Relaxed structures from a DFT study of randomly placed interstitial N atoms in CuAl2 (I4/mcm); 6.2 per 100 lattice sites

They can include metastable forms, forms that only their symmetry keeps from distorting, and reference structures, such as a clean host or a free molecule. Many lattices were held, and may come from another functional. Learned potentials proposed many of the starting structures, and made any amorphous part.

A periodic cell (140 Al, 70 Cu and 13 N atoms), relaxed in PBEsol with the lattice free:
223
Lattice="-12.2248 -6.1137 4.7464 -6.1173 12.2266 -4.7598 -3.0679 -9.1755 -11.9009" pbc="T T T"
Cu -9.207 2.962 -15.47
Al -8.277 -0.878 -14.27
Al -10.185 0.988 -14.228
Cu -9.186 -2.947 -13.112
Cu -12.323 -0.026 -13.108
Cu -9.185 3.09 -13.09
Al -17.394 -4.002 -11.963
Al -14.185 -5.006 -11.865
Al -8.156 -5.047 -11.932
Al -11.279 -3.979 -11.855
Al -5.245 -3.916 -11.919
Al -19.254 -2.148 -11.925
Al -13.146 -2.114 -11.901
Al -7.102 -2.034 -11.893
Al -16.304 -1.018 -11.936
Al -10.131 -0.911 -11.899
Al -8.192 1.016 -11.916
Al -14.242 1.06 -11.865
Al -11.238 2.089 -11.89
Al -4.082 -7.169 -11.849
Cu -9.177 -9.069 -10.715
Cu -12.109 -6.119 -10.732
Cu -6.229 -6.103 -10.72
Cu -18.427 -6.008 -10.722
N -15.278 -6.037 -10.726
Cu -15.289 -3.017 -10.726
Cu -9.157 -3.045 -10.721
N -15.308 0.011 -10.697
Cu -12.163 0.04 -10.725
Cu -6.117 0.023 -10.687
Cu -9.173 3.102 -10.701
Al -10.222 -11.188 -9.562
Al -14.243 -7.119 -9.593
Al -4.103 -5.058 -9.594
Al -5.088 -2.04 -9.558
Al -8.263 5.207 -9.56
Al -13.257 -10.217 -9.518
Al -7.036 -10.106 -9.511
Al -5.183 -8.253 -9.481
Al -17.389 -8.129 -9.503
Al -11.154 -8.082 -9.479
Al -8.252 -7.034 -9.454
Al -16.373 -5.05 -9.538
Al -10.128 -5.116 -9.501
Al -7.19 -4.103 -9.489
Al -19.353 -4.007 -9.527
Al -13.134 -3.918 -9.495
Al -17.445 -2.135 -9.523
Al -11.252 -2.019 -9.547
Al -20.349 -1.085 -9.531
Al -14.228 -1.013 -9.532
Al -8.266 -0.892 -9.543
Al -10.15 1.006 -9.538
Al -16.315 1.066 -9.508
Al -7.217 2.028 -9.511
Al -13.146 2.171 -9.5
Al -11.278 4.071 -9.541
Cu -15.418 -9.134 -8.359
Cu -12.259 -5.997 -8.357
Cu -15.316 -3.053 -8.359
Cu -18.358 -0.009 -8.366
N -6.14 3.053 -8.358
Cu -12.211 -12.304 -8.328
Cu -9.093 -9.211 -8.339
N -12.246 -9.14 -8.343
Cu -6.09 -6.191 -8.344
Cu -18.347 -6.104 -8.347
Cu -9.274 -3.032 -8.336
N -6.126 -3.046 -8.329
Cu -12.27 0.047 -8.337
Cu -6.094 0.009 -8.321
Cu -15.254 3.034 -8.341
Cu -9.304 3.073 -8.322
Cu -6.113 6.198 -8.33
Al -13.301 -8.079 -7.174
Al -4.02 -7.072 -7.155
Al -2.083 -5.181 -7.168
Al -14.319 -5.101 -7.171
Al -5.062 -4.115 -7.181
Al -7.208 -2.029 -7.162
Al -16.296 -1.001 -7.179
Al -14.406 0.888 -7.187
Al -5.085 2.07 -7.162
Al -7.186 4.136 -7.218
Al -10.094 5.208 -7.194
Al -8.166 7.071 -7.165
Al -7.026 10.052 -7.182
Al -14.289 -11.142 -7.118
Al -11.211 -10.143 -7.138
Al -7.072 -8.199 -7.133
Al -16.236 -6.995 -7.149
Al -10.131 -7.001 -7.123
Al -8.233 -5.165 -7.111
Al -17.402 -4.008 -7.12
Al -11.287 -4.006 -7.139
Al -19.301 -2.111 -7.132
Al -13.237 -2.115 -7.147
Al -4.068 -1.053 -7.14
Al -10.2 -1 -7.137
Al -8.306 0.886 -7.123
Al -17.387 2.036 -7.128
Al -11.201 1.969 -7.106
Al -13.305 4.121 -7.115
Cu -12.227 -12.183 -5.974
Cu -15.288 -9.064 -5.98
Cu -9.179 -9.06 -5.965
Cu -12.232 -6.123 -5.97
Cu -6.116 -6.076 -5.964
Cu -3.087 -3.16 -5.97
Cu -15.318 -3.054 -5.952
Cu -9.171 -3.077 -5.961
Cu -12.271 -0.129 -5.962
Cu -18.359 -0.041 -5.962
Cu -6.211 -0.037 -5.966
N -3.037 -0.009 -5.986
Cu -15.398 3.037 -5.968
N -12.259 3.043 -5.971
Cu -9.075 3.024 -5.965
N -15.253 -12.249 -5.947
Cu -6.106 6.064 -5.934
Cu -12.215 6.217 -5.945
Cu -9.186 9.019 -5.948
Al -13.116 -10.052 -4.751
Al -11.227 -8.163 -4.762
Al -14.298 -7.062 -4.752
Al -8.199 -7.047 -4.782
Al -16.184 -5.186 -4.795
Al -10.162 -5.139 -4.774
Al -13.174 -4.041 -4.8
Al -5.21 -2.154 -4.752
Al -11.241 -2.115 -4.77
Al -14.338 -0.988 -4.761
Al -16.269 0.943 -4.781
Al -4.114 1.001 -4.819
Al -13.316 1.958 -4.834
Al -7.064 2.037 -4.757
Al -19.333 2.087 -4.797
Al -5.202 3.924 -4.795
Al -17.404 4 -4.777
Al -11.194 4.045 -4.814
Al -8.108 4.984 -4.757
Al -10.158 7.046 -4.788
Al -7.01 8.22 -4.802
Al -4.06 -5.135 -4.738
Al -7.118 -4.053 -4.747
Al -17.275 -1.989 -4.727
Al -8.203 -1.039 -4.729
Al -10.118 0.839 -4.734
Al -14.436 5.172 -4.722
Cu -15.186 -9.176 -3.597
Cu -12.228 -6.107 -3.572
Cu -6.119 -6.127 -3.563
Cu -15.189 -3.081 -3.565
Cu -9.19 -3.099 -3.569
Cu -3.065 -3.005 -3.58
Cu -12.251 0.004 -3.588
Cu -6.059 -0.017 -3.565
Cu -9.182 2.895 -3.588
Cu -3.083 2.884 -3.554
Cu -15.262 3.023 -3.597
Cu -12.335 5.973 -3.589
N -9.125 6.046 -3.566
Cu -6.112 6.068 -3.562
Cu -9.092 9.243 -3.585
Al -13.118 -8.252 -2.456
Al -10.112 -7.091 -2.396
Al -8.215 -5.16 -2.406
Al -14.19 -5.045 -2.355
Al -11.25 -4.036 -2.369
Al -5.165 -3.996 -2.426
Al -13.162 -2.089 -2.385
Al -7.114 -2.126 -2.405
Al -10.202 -1.03 -2.391
Al -16.215 -0.893 -2.354
Al -8.269 0.847 -2.401
Al -14.315 0.958 -2.394
Al -5.114 2.012 -2.391
Al -17.322 2.06 -2.404
Al -11.307 2.074 -2.405
Al -13.2 3.965 -2.394
Al -10.244 5.028 -2.431
Al -4.073 5.039 -2.43
Al -16.288 5.056 -2.411
Al -14.406 6.981 -2.356
Al -8.159 7.175 -2.391
Al -11.262 8.152 -2.373
Al -4.107 -1.083 -2.334
Al -1.998 1.006 -2.325
Al -7.193 4.077 -2.334
Cu -12.129 -6.134 -1.196
Cu -9.167 -3.084 -1.181
Cu -15.293 -2.945 -1.187
Cu -6.196 -0.141 -1.182
N -3.036 -0.058 -1.154
Cu -12.25 0.021 -1.184
Cu -15.243 3.021 -1.191
Cu -9.287 3.056 -1.208
N -6.116 3.057 -1.194
Cu -2.929 3.156 -1.182
Cu -12.191 6.131 -1.209
Al -14.219 -7.203 -0.088
Al -10.097 0.937 -0.055
Al -7.19 1.971 -0.092
Al -13.186 2.091 -0.054
Al -10.174 -5.131 0.034
Al -13.15 -3.992 0.04
Al -11.268 -2.087 -0.021
Al -1.937 -1.112 -0.05
Al -8.274 -0.956 -0.046
Al -16.33 1.072 0.004
Al -17.358 4.014 -0.035
Al -7.239 -4.155 0.052
Al -5.068 -2.048 0.053
Al -14.198 -1.071 0.063
Al -4.026 0.976 0.069
Cu -12.301 -6.139 1.182
N -6.162 -3.08 1.152
Cu -9.27 -3.036 1.201
Cu -12.118 -0.051 1.192
N -15.291 0.006 1.161
Al -11.248 -4.074 2.403
Al -13.093 -2.146 2.42
Cu -12.119 -6.128 3.564

A periodic cell (140 Al, 70 Cu and 13 N atoms), relaxed in PBEsol with the lattice free:
223
Lattice="-3.095 -3.0719 -11.922 -3.016 -15.2957 2.349 -15.2878 3.0979 2.3308" pbc="T T T"
Cu -6.261 -6.11 -10.723
Cu -9.19 -3.158 -10.73
Cu -3.098 -2.988 -10.717
Al -7.051 -16.255 -9.614
Al -8.188 -13.228 -9.58
Al -10.154 -11.31 -9.585
Al -7.133 -10.218 -9.577
Al -11.327 -8.29 -9.642
Al -5.228 -8.341 -9.551
Al -4.083 -5.111 -9.602
Al -7.139 -4.051 -9.604
Al -14.383 -0.917 -9.559
Al -8.179 -7.2 -9.527
Al -10.286 -5.042 -9.498
Al -13.198 -3.99 -9.522
Al -11.374 -2.077 -9.512
N -18.36 -3.055 -8.465
N -12.264 -15.271 -8.427
Cu -9.09 -15.328 -8.406
Cu -6.117 -12.245 -8.376
Cu -12.264 -12.144 -8.411
Cu -9.173 -9.306 -8.374
Cu -15.333 -9.142 -8.413
Cu -6.014 -6.254 -8.357
Cu -18.347 -6.211 -8.421
N -9.264 -6.162 -8.384
Cu -12.413 -6.113 -8.391
Cu -15.243 -3.065 -8.385
N -6.12 -3.011 -8.409
Cu -9.309 -2.928 -8.374
Cu -2.945 -3.111 -8.338
Al -11.202 -16.294 -7.276
Al -13.312 -14.202 -7.266
Al -10.34 -7.234 -7.26
Al -17.338 -4.084 -7.252
Al -7.205 -1.965 -7.252
Al -8.038 -17.244 -7.17
Al -7.064 -14.354 -7.202
Al -19.339 -14.26 -7.241
Al -16.282 -13.177 -7.244
Al -10.147 -13.165 -7.204
Al -8.24 -11.365 -7.247
Al -20.422 -11.226 -7.197
Al -14.348 -11.245 -7.231
Al -5.082 -10.292 -7.155
Al -17.384 -10.134 -7.198
Al -11.303 -10.132 -7.224
Al -19.321 -8.227 -7.232
Al -13.203 -8.233 -7.236
Al -4.053 -7.156 -7.183
Al -16.26 -7.065 -7.169
Al -14.378 -5.13 -7.16
Al -8.279 -5.111 -7.172
Al -5.125 -4.072 -7.233
Al -13.258 -2.003 -7.193
Al -16.185 -0.877 -7.225
Al -10.18 -0.907 -7.176
Al -7.187 -8.163 -7.113
Al -11.357 -3.957 -7.123
Cu -15.265 -15.247 -6.03
Cu -9.188 -15.185 -6.039
Cu -6.109 -12.364 -5.999
Cu -18.335 -12.217 -6.032
Cu -12.246 -12.237 -6.028
Cu -15.276 -9.151 -6.004
Cu -9.306 -9.151 -6.006
N -6.152 -9.241 -5.984
Cu -18.367 -6.07 -6.022
Cu -12.249 -6.119 -5.999
Cu -6.277 -5.975 -6.008
Cu -15.357 -3.01 -5.991
Cu -9.123 -3.04 -6.002
Cu -3.241 -2.926 -5.98
Cu -12.256 0.06 -5.972
N -3.095 -6.089 -5.947
Al -17.334 -14.279 -4.877
Al -16.258 -11.284 -4.866
Al -10.09 -11.334 -4.906
Al -7.222 -10.331 -4.871
Al -19.336 -10.176 -4.85
Al -17.444 -8.287 -4.868
Al -14.247 -7.149 -4.867
Al -16.27 -5.126 -4.853
Al -13.127 -3.962 -4.854
Al -17.348 -2.011 -4.853
Al -7.025 -16.148 -4.805
Al -11.242 -14.325 -4.829
Al -5.108 -14.302 -4.774
Al -20.402 -13.162 -4.841
Al -14.315 -13.186 -4.818
Al -8.178 -13.218 -4.821
Al -4.008 -11.333 -4.777
Al -13.258 -10.231 -4.823
Al -8.294 -7.004 -4.755
Al -10.155 -5.087 -4.818
Al -4.148 -5.036 -4.823
Al -11.215 -2.049 -4.811
Al -14.2 -1.018 -4.755
Al -8.214 -0.937 -4.813
Al -5.159 -8.255 -4.715
Al -11.168 -8.078 -4.745
Al -7.193 -4.074 -4.715
Al -5.083 -1.932 -4.69
Al -16.387 1.123 -4.741
Cu -18.36 -6.185 -3.653
Cu -9.15 -15.341 -3.64
Cu -18.302 -12.257 -3.629
Cu -12.227 -12.328 -3.637
Cu -6.112 -12.208 -3.615
Cu -15.348 -9.313 -3.622
N -12.19 -9.211 -3.633
Cu -9.032 -9.16 -3.647
Cu -3.01 -9.163 -3.612
N -15.248 -6.152 -3.636
Cu -6.096 -6.212 -3.639
Cu -12.118 -6.016 -3.608
Cu -2.964 -3.066 -3.615
Cu -15.195 -3.049 -3.63
Cu -9.244 -3.046 -3.599
N -6.126 -3.028 -3.561
Cu -12.114 -0.066 -3.594
N -15.284 0.057 -3.641
Al -13.106 -14.367 -2.485
Al -16.25 -13.202 -2.492
Al -10.088 -13.184 -2.489
Al -11.075 -10.269 -2.512
Al -17.425 -10.093 -2.488
Al -16.344 -7.191 -2.509
Al -14.203 -5.079 -2.486
Al -17.336 -4.044 -2.46
Al -5.201 -16.164 -2.352
Al -7.101 -14.25 -2.415
Al -4.054 -13.207 -2.412
Al -14.173 -11.173 -2.354
Al -8.173 -11.25 -2.415
Al -5.145 -10.162 -2.415
Al -13.16 -8.199 -2.375
Al -7.033 -8.217 -2.417
Al -4.019 -7.081 -2.382
Al -10.07 -7.048 -2.395
Al -8.206 -5.157 -2.374
Al -2.132 -5.158 -2.389
Al -5.069 -4.079 -2.404
Al -11.234 -4.009 -2.38
Al -13.124 -2.121 -2.369
Al -0.97 -2.076 -2.394
Al -7.163 -1.969 -2.394
Al -16.259 -0.971 -2.38
Al -10.081 -0.95 -2.419
Al -14.283 1.035 -2.358
Al -3.979 -0.891 -2.343
Cu -12.084 -12.182 -1.258
Cu -18.407 -12.108 -1.258
Cu -9.156 -9.165 -1.264
Cu -15.24 -9.021 -1.258
Cu -15.276 -3.081 -1.255
Cu -9.144 -15.171 -1.243
N -15.247 -12.231 -1.221
Cu -6.099 -12.217 -1.225
Cu -3.165 -9.179 -1.227
Cu -12.261 -6.11 -1.237
Cu -6.101 -6.094 -1.244
Cu -9.15 -3.05 -1.21
Cu -3.061 -3.026 -1.211
Cu -12.247 0.029 -1.228
Cu -6.11 0.024 -1.199
Al -11.206 -14.282 -0.084
Al -14.16 -13.279 -0.082
Al -16.338 -11.149 -0.121
Al -7.053 -10.129 -0.077
Al -17.436 -8.234 -0.116
Al -11.192 -8.196 -0.065
Al -10.049 -5.202 -0.101
Al -13.2 -4.019 -0.064
Al -7.043 -4.027 -0.056
Al -5.183 -2.109 -0.064
Al -14.364 -0.867 -0.083
Al -5.07 -14.27 -0.02
Al -8.179 -13.168 -0.022
Al -10.067 -11.254 -0.039
Al -4.012 -11.269 -0.048
Al -13.094 -10.069 -0.014
Al -5.151 -8.189 -0.022
Al -14.235 -7.129 0.022
Al -8.127 -7.138 -0.042
Al -2.153 -7.043 0.042
Al -4.057 -5.112 -0.021
Al -16.355 -5.021 0.026
Al -1.095 -4.093 0.006
Al -11.116 -1.925 -0.018
Al -8.211 -0.927 -0.008
Al -2.114 -0.938 -0.032
Al -10.153 1.003 0.01
Cu -18.296 -12.219 1.103
Cu -12.186 -12.21 1.129
Cu -15.265 -9.274 1.11
Cu -9.133 -9.199 1.132
Cu -12.138 -6.186 1.129
N -12.15 -3.005 1.135
Cu -15.363 -2.911 1.132
Cu -6.101 -12.214 1.155
Cu -3.027 -9.19 1.154
N -15.332 -6.122 1.169
Cu -6.103 -6.1 1.162
Cu -9.03 -3.06 1.171
Cu -12.254 0.134 1.163
Al -7.004 -14.355 2.289
Al -10.21 -13.286 2.345
Al -16.205 -13.126 2.323
Al -14.298 -11.248 2.315
Al -8.086 -11.163 2.341
Al -17.377 -10.113 2.304
Al -11.268 -10.09 2.263
Al -16.402 -7.209 2.267
Al -10.141 -7.101 2.309
Al -11.164 -4.128 2.279
Al -13.251 -1.985 2.264
Al -14.231 1.122 2.346
Al -13.164 -8.228 2.355
Al -14.283 -5.124 2.361
Cu -18.313 -12.211 3.497
Cu -12.294 -12.199 3.516
Cu -15.279 -9.123 3.492

A periodic cell (140 Al, 70 Cu and 13 N atoms), relaxed in PBEsol with the lattice free:
223
Lattice="12.2667 -6.1176 0.0362 -3.0202 -9.1553 11.8679 -3.1043 -9.18 -11.9073" pbc="T T T"
Cu 9.049 -15.278 -10.694
Al -1.165 -10.309 -9.592
Al 6.993 -14.443 -9.504
Al 4.033 -13.267 -9.516
Al 2.129 -11.38 -9.475
Cu 3.151 -15.295 -8.318
N 9.175 -12.276 -8.275
Cu 6.018 -12.243 -8.307
Cu -0.016 -12.136 -8.337
Cu -3.063 -9.302 -8.348
Cu 3.042 -9.176 -8.342
Al -1.099 -14.211 -7.175
Al 8.094 -13.341 -7.16
Al 7.097 -16.262 -7.123
Al 5.183 -14.348 -7.112
Al 2.132 -13.16 -7.098
Al -2.101 -11.306 -7.111
Al 4.028 -11.24 -7.092
Al 1.002 -10.172 -7.116
Al 7.02 -10.118 -7.061
Al -0.936 -8.291 -7.077
Cu -3.086 -9.182 -5.968
Cu 6.126 -18.348 -5.932
Cu 3.054 -15.263 -5.937
Cu 0.008 -12.271 -5.949
Cu 6.143 -12.274 -5.931
Cu 3.047 -9.183 -5.936
Cu -0.028 -6.136 -5.947
Al 8.299 -17.454 -4.794
Al -0.967 -16.208 -4.761
Al 0.942 -14.312 -4.757
Al 3.986 -13.141 -4.787
Al 2.08 -11.254 -4.774
Al 8.227 -11.296 -4.757
Al -0.954 -10.176 -4.793
Al 5.122 -10.151 -4.782
Al 0.948 -8.266 -4.787
Al -2.114 -7.076 -4.789
Al 4.052 -7.139 -4.756
Al 7.206 -20.379 -4.75
Al 2.041 -17.328 -4.728
Al 5.031 -16.32 -4.731
Al 7.226 -14.238 -4.702
Al -2.045 -13.24 -4.728
Al 7.066 -8.227 -4.739
Al -1.074 -4.14 -4.734
Cu 6.111 -18.365 -3.578
Cu -2.998 -15.288 -3.582
N 6.152 -15.316 -3.592
Cu 6.104 -12.164 -3.561
Cu -2.941 -9.185 -3.592
Cu 9.099 -9.197 -3.578
Cu 0.028 -6.226 -3.564
Cu 2.964 -15.25 -3.548
Cu 0.029 -12.204 -3.539
Cu 3.034 -9.188 -3.534
Al 5.012 -20.372 -2.427
Al 2.033 -19.341 -2.369
Al 3.959 -17.469 -2.371
Al -2.084 -17.351 -2.416
Al 7.203 -16.368 -2.43
Al -5.085 -16.28 -2.427
Al 0.927 -16.25 -2.381
Al -0.989 -14.345 -2.379
Al 5.094 -14.283 -2.437
Al -4.025 -13.183 -2.391
Al 8.28 -13.175 -2.36
Al -2.157 -11.31 -2.44
Al 4.154 -11.188 -2.357
Al 0.988 -10.174 -2.379
Al 7.12 -10.155 -2.371
Al 5.238 -8.249 -2.41
Al 11.172 -8.125 -2.392
Al 2.094 -7.085 -2.445
Al 8.205 -7.123 -2.408
Al 1.053 -4.064 -2.442
Al 1.995 -13.293 -2.333
Al 10.103 -11.284 -2.326
Al -1.11 -8.075 -2.334
Al 4.19 -4.993 -2.312
Cu 3.073 -21.401 -1.196
Cu -0.02 -18.323 -1.154
Cu 6.092 -18.345 -1.203
Cu 3.078 -15.424 -1.176
Cu -3.087 -15.301 -1.19
Cu 9.058 -15.264 -1.191
Cu -0.094 -12.344 -1.169
N 3.116 -12.265 -1.2
Cu 6.244 -12.249 -1.196
N -0.075 -9.166 -1.203
Cu 3.159 -9.17 -1.182
Cu 9.211 -9.164 -1.196
N 3.102 -6.08 -1.214
Cu 6.234 -6.125 -1.182
Cu -0.087 -5.996 -1.206
Cu 3.016 -2.93 -1.185
Al -2.207 -13.124 -0.08
Al -1.149 -10.24 -0.085
Al 0.887 -2.133 -0.074
Al 5.176 -22.361 -0.035
Al 0.965 -20.496 -0.037
Al 7.054 -20.432 -0.009
Al 4.178 -19.459 0.036
Al -2.034 -19.416 0.023
Al 2.107 -17.404 -0.022
Al -4.128 -17.303 0.003
Al 8.205 -17.318 -0.005
Al -1.036 -16.276 -0.042
Al 5.245 -16.203 -0.039
Al 7.095 -14.296 0.023
Al 4.2 -13.291 -0.036
Al 8.215 -11.206 0.017
Al 5.265 -10.076 0.021
Al 0.983 -8.178 0.002
Al 7.157 -8.171 -0.007
Al 4.152 -7.133 -0.04
Al 10.154 -7.097 0.017
Al -2.152 -7.001 0.044
Al 8.225 -5.173 0.009
Al 2.008 -5.084 -0.044
Al -1.012 -4.01 -0.011
Al 1.09 -14.227 0.087
Al 2.137 -11.241 0.063
Al 5.204 -4.009 0.051
Cu 3.119 -21.541 1.192
N -3.096 -18.373 1.186
Cu 0.006 -18.435 1.189
N 3.113 -18.425 1.21
Cu 6.242 -18.331 1.203
Cu -3.208 -15.181 1.18
N -0.05 -15.237 1.175
Cu 3.184 -15.185 1.19
Cu 9.209 -15.228 1.198
Cu 6.143 -12.21 1.195
Cu 0.062 -12.045 1.171
Cu 9.202 -9.168 1.191
Cu 3.073 -9.094 1.183
Cu 0.066 -6.121 1.167
Cu 6.088 -6.135 1.206
Cu 3.06 -3.231 1.199
Al 4.112 -17.291 2.326
Al -1.09 -14.119 2.28
Al -3.936 -13.086 2.338
Al 5.099 -20.396 2.439
Al 2.02 -19.457 2.353
Al -2.096 -17.379 2.438
Al -5.076 -16.367 2.41
Al 0.973 -16.259 2.376
Al 7.232 -16.289 2.41
Al 5.113 -14.19 2.407
Al 2.179 -13.084 2.414
Al 8.296 -13.108 2.364
Al -2.024 -11.18 2.378
Al 4.078 -11.225 2.381
Al 10.209 -11.211 2.396
Al 7.163 -10.13 2.39
Al 0.973 -10.038 2.403
Al 5.233 -8.255 2.376
Al -0.95 -8.16 2.356
Al 11.25 -8.201 2.368
Al 8.206 -7.144 2.379
Al 0.908 -3.979 2.351
Al 2.026 -7.153 2.462
Al 4.164 -5.083 2.461
Cu -2.932 -15.311 3.53
Cu 2.958 -15.269 3.547
Cu 0.054 -12.237 3.55
Cu -2.95 -9.138 3.548
Cu 6.12 -18.335 3.564
N 6.151 -15.249 3.57
Cu 6.138 -12.103 3.584
Cu 3.1 -9.25 3.581
Cu 9.228 -9.161 3.591
Cu -0.068 -6.105 3.555
N 3.082 -6.099 3.622
Al 7.237 -20.38 4.726
Al 0.917 -14.348 4.715
Al 7.234 -14.204 4.719
Al -2.079 -13.22 4.749
Al -0.951 -10.152 4.741
Al 5.236 -10.024 4.737
Al -2.095 -7.058 4.738
Al 4.182 -7.137 4.739
Al -0.949 -4.016 4.718
Al 2.099 -17.393 4.757
Al 8.321 -17.416 4.774
Al -0.931 -16.277 4.773
Al 5.106 -16.287 4.76
Al 4.113 -13.215 4.798
Al 8.284 -11.253 4.757
Al 1.994 -11.147 4.789
Al 0.937 -8.236 4.819
Al 7.166 -8.164 4.765
Cu 6.199 -18.34 5.918
Cu 3.102 -15.347 5.916
Cu -0.085 -12.239 5.94
Cu 6.253 -12.211 5.949
Cu 3.079 -9.021 5.949
Cu 0.029 -6.11 5.936
Cu 9.199 -15.273 5.966
N 3.081 -12.159 5.954
Al 2.046 -13.293 7.043
Al 7.086 -16.211 7.094
Al -0.881 -14.394 7.056
Al -1.986 -11.165 7.138
Al 4.142 -11.1 7.087
Al 7.053 -10.061 7.111
Al -0.928 -8.204 7.088
Al 5.206 -14.345 7.161
Al 8.149 -13.255 7.183
Al 0.979 -10.088 7.194
Cu 3.075 -15.259 8.301
Cu 9.221 -15.256 8.335
N -3.051 -12.217 8.282
Cu 0.156 -12.231 8.303
Cu 6.015 -12.226 8.317
N 9.214 -12.202 8.329
Cu 3.083 -9.167 8.342
Al 7.063 -14.352 9.536
Al 4.044 -13.179 9.541
Al 2.159 -11.237 9.532
Al -0.878 -10.033 9.503
Cu -3.013 -9.157 10.658
